Relaxed structures: Cm AlGa3N4(010) [wurtzite (11-20)] on P63/mmc WSe2(0001)

1 cell of AlGa3N4(010) on 6 of WSe2(0001), with [001] along [1-100]; the film is strained by +4.4% and −3.7% in the plane and −0.3% along its normal. The learned potential PET-MAD placed the film on the substrate, for up to three pairs of terminations. DFT then relaxed up to 6 Å on each side of the interface, with the rest of the substrate held and the rest of the film rigid, and the same atoms of each slab alone.

The interface (12 Al, 36 Ga, 48 N, 48 Se and 24 W atoms), relaxed in r2SCAN+rVV10:
168
Lattice="0 5.7146 0 -9.8979 0 0 0 0 57.6" pbc="T T F"
Se -8.242 0.946 7.103
Se -4.942 0.946 7.103
Se -1.643 0.946 7.103
Se -9.892 3.803 7.103
Se -6.592 3.803 7.103
Se -3.293 3.803 7.103
W -9.894 1.898 8.767
W -6.595 1.898 8.767
W -3.296 1.898 8.767
W -8.245 4.755 8.767
W -4.945 4.755 8.767
W -1.646 4.755 8.767
Se -8.245 0.945 10.427
Se -4.945 0.945 10.427
Se -1.646 0.945 10.427
Se -9.894 3.803 10.427
Se -6.595 3.803 10.427
Se -3.296 3.803 10.427
Se -6.599 1.905 13.743
Se -3.299 1.905 13.743
Se 0 1.905 13.743
Se -8.248 4.762 13.743
Se -4.949 4.762 13.743
Se -1.65 4.762 13.743
W -8.248 0.952 15.41
W -4.949 0.952 15.41
W -1.65 0.952 15.41
W -6.599 3.81 15.41
W -3.299 3.81 15.41
W 0 3.81 15.41
Se -6.599 1.905 17.076
Se -3.299 1.905 17.076
Se 0 1.905 17.076
Se -8.248 4.762 17.076
Se -4.949 4.762 17.076
Se -1.65 4.762 17.076
Se -8.248 0.952 20.285
Se -4.949 0.952 20.285
Se -1.65 0.952 20.285
Se -6.599 3.81 20.285
Se -3.299 3.81 20.285
Se 0 3.81 20.285
W -6.599 1.905 21.951
W -3.299 1.905 21.951
W 0 1.905 21.951
W -8.248 4.762 21.951
W -4.949 4.762 21.951
W -1.65 4.762 21.951
Se -8.248 0.952 23.617
Se -4.949 0.952 23.617
Se -1.65 0.952 23.617
Se -6.599 3.81 23.617
Se -3.299 3.81 23.617
Se 0 3.81 23.617
Se -3.249 1.907 26.846
Se -9.832 1.933 26.917
Se -6.578 1.932 26.912
Se -8.205 4.795 26.941
Se -4.926 4.77 26.865
Se -1.578 4.774 26.871
W -4.895 0.968 28.524
W -1.608 0.968 28.535
W -3.249 3.818 28.503
W -8.205 0.983 28.609
W -9.861 3.831 28.591
W -6.546 3.83 28.585
Se -6.507 1.918 30.244
Se -3.256 1.921 30.182
Se -4.856 4.785 30.181
Se -1.648 4.786 30.201
Se -9.892 1.922 30.257
Se -8.203 4.786 30.27
N -8.1 2.856 33.189
N -3.138 2.856 33.245
N -5.649 4.716 33.151
N -0.587 4.71 33.166
Ga -6.282 2.969 33.339
Al -8.713 4.554 33.325
Ga -1.312 3.019 33.351
Ga -3.831 4.566 33.375
N -3.155 0.035 34.721
Ga -8.659 1.837 34.689
N -5.58 1.831 34.714
N -0.679 1.836 34.717
Al -3.702 1.857 34.706
N -8.13 5.66 34.729
Ga -6.202 5.699 34.691
Ga -1.223 5.69 34.668
Ga -6.185 2.825 36.314
N -3.191 2.797 36.317
Ga -1.25 2.829 36.314
N -8.116 2.866 36.306
Al -8.667 4.708 36.312
N -5.635 4.706 36.299
Ga -3.708 4.71 36.321
N -0.651 4.699 36.296
N -3.163 0.02 37.878
N -5.593 1.831 37.874
N -0.686 1.836 37.875
Ga -8.659 1.855 37.87
Al -3.712 1.857 37.877
N -8.139 5.66 37.875
Ga -6.2 5.681 37.87
Ga -1.229 5.673 37.868
Ga -6.185 2.813 39.446
N -3.187 2.803 39.446
Ga -1.248 2.824 39.445
N -8.12 2.875 39.447
Al -8.659 4.718 39.446
N -5.641 4.693 39.446
Ga -3.712 4.714 39.446
N -0.643 4.687 39.446
N -3.171 0.018 41.022
N -5.592 1.83 41.021
N -0.692 1.836 41.021
Ga -8.661 1.857 41.022
Al -3.711 1.861 41.022
N -8.136 5.66 41.022
Ga -6.197 5.681 41.021
Ga -1.236 5.671 41.021
Ga -6.185 2.813 42.596
N -3.187 2.803 42.597
Ga -1.248 2.824 42.596
N -8.12 2.875 42.598
Al -8.659 4.718 42.597
N -5.641 4.693 42.597
Ga -3.712 4.714 42.597
N -0.643 4.687 42.597
N -3.171 0.018 44.173
N -5.592 1.83 44.172
N -0.692 1.836 44.172
Ga -8.661 1.857 44.173
Al -3.711 1.861 44.172
N -8.136 5.66 44.173
Ga -6.197 5.681 44.172
Ga -1.236 5.671 44.172
Ga -6.185 2.813 45.747
N -3.187 2.803 45.748
Ga -1.248 2.824 45.747
N -8.12 2.875 45.749
Al -8.659 4.718 45.748
N -5.641 4.693 45.748
Ga -3.712 4.714 45.748
N -0.643 4.687 45.747
N -3.172 0.012 47.319
N -5.6 1.846 47.33
Ga -8.662 1.85 47.297
Al -3.716 1.855 47.296
N -0.696 1.853 47.336
N -8.142 5.652 47.316
Ga -6.199 5.689 47.301
Ga -1.238 5.682 47.295
N -3.181 2.805 48.885
N -8.117 2.883 48.901
Al -8.655 4.708 48.92
N -5.633 4.7 48.907
Ga -3.711 4.697 48.936
N -0.636 4.702 48.907
Ga -6.185 2.841 48.953
Ga -1.25 2.851 48.952
Ga -1.336 0.161 50.245
Ga -8.775 1.684 50.241
Al -3.809 1.676 50.223
Ga -6.287 0.181 50.251
N -3.143 0.014 50.439
N -8.097 5.682 50.403
N -5.561 1.863 50.475
N -0.68 1.882 50.507

The strained slab of Cm AlGa3N4(010) [wurtzite (11-20)] alone (12 Al, 36 Ga and 48 N atoms), relaxed in r2SCAN+rVV10:
96
Lattice="0 5.7146 0 -9.8979 0 0 0 0 30.72" pbc="T T F"
N -8.082 2.869 6.735
N -5.626 4.739 6.66
N -0.603 4.717 6.698
N -3.145 2.84 6.774
Ga -6.271 3.01 6.908
Ga -1.331 3.029 6.905
Al -8.745 4.535 6.939
Ga -3.819 4.559 6.914
Ga -8.651 1.84 8.235
Al -3.7 1.857 8.248
Ga -6.188 5.707 8.217
Ga -1.225 5.697 8.214
N -3.154 0.033 8.27
N -5.578 1.843 8.264
N -0.672 1.843 8.263
N -8.121 5.663 8.29
N -5.632 4.712 9.837
N -0.644 4.704 9.842
Ga -6.18 2.829 9.867
N -3.186 2.799 9.862
Ga -1.245 2.833 9.863
N -8.112 2.869 9.856
Al -8.658 4.713 9.875
Ga -3.704 4.712 9.868
N -3.159 0.022 11.426
N -5.587 1.835 11.423
N -0.682 1.839 11.423
Ga -8.655 1.858 11.422
Al -3.705 1.861 11.425
N -8.131 5.665 11.429
Ga -6.192 5.684 11.416
Ga -1.226 5.676 11.417
Ga -6.18 2.817 12.994
N -3.182 2.807 12.995
Ga -1.242 2.828 12.994
N -8.114 2.879 12.995
Al -8.654 4.722 12.995
N -5.635 4.697 12.995
Ga -3.707 4.718 12.995
N -0.638 4.691 12.994
N -3.165 0.022 14.571
N -5.587 1.834 14.57
N -0.686 1.84 14.57
Ga -8.656 1.861 14.571
Al -3.705 1.865 14.57
N -8.131 5.664 14.57
Ga -6.191 5.685 14.57
Ga -1.231 5.675 14.57
Ga -6.18 2.817 16.145
N -3.182 2.807 16.146
Ga -1.242 2.828 16.145
N -8.114 2.879 16.146
Al -8.654 4.722 16.146
N -5.635 4.697 16.145
Ga -3.707 4.718 16.146
N -0.638 4.691 16.145
N -3.165 0.022 17.722
N -5.587 1.834 17.721
N -0.686 1.84 17.721
Ga -8.656 1.861 17.722
Al -3.705 1.865 17.721
N -8.131 5.664 17.721
Ga -6.191 5.685 17.721
Ga -1.231 5.675 17.721
Ga -6.18 2.817 19.296
N -3.182 2.807 19.297
Ga -1.242 2.828 19.296
N -8.114 2.879 19.297
Al -8.654 4.722 19.297
N -5.635 4.697 19.296
Ga -3.707 4.718 19.297
N -0.638 4.691 19.296
Ga -8.656 1.854 20.846
Al -3.71 1.859 20.845
Ga -6.193 5.693 20.849
Ga -1.233 5.686 20.844
N -3.167 0.016 20.868
N -5.595 1.85 20.879
N -0.69 1.856 20.885
N -8.136 5.656 20.865
N -3.175 2.808 22.434
N -8.111 2.887 22.45
Ga -6.179 2.845 22.502
Ga -1.244 2.855 22.501
Al -8.649 4.712 22.469
N -5.627 4.704 22.456
Ga -3.705 4.701 22.485
N -0.63 4.706 22.456
Ga -6.281 0.185 23.8
Ga -1.331 0.165 23.793
Ga -8.769 1.688 23.79
Al -3.804 1.68 23.772
N -3.137 0.018 23.988
N -5.556 1.867 24.024
N -8.092 5.686 23.951
N -0.675 1.885 24.056
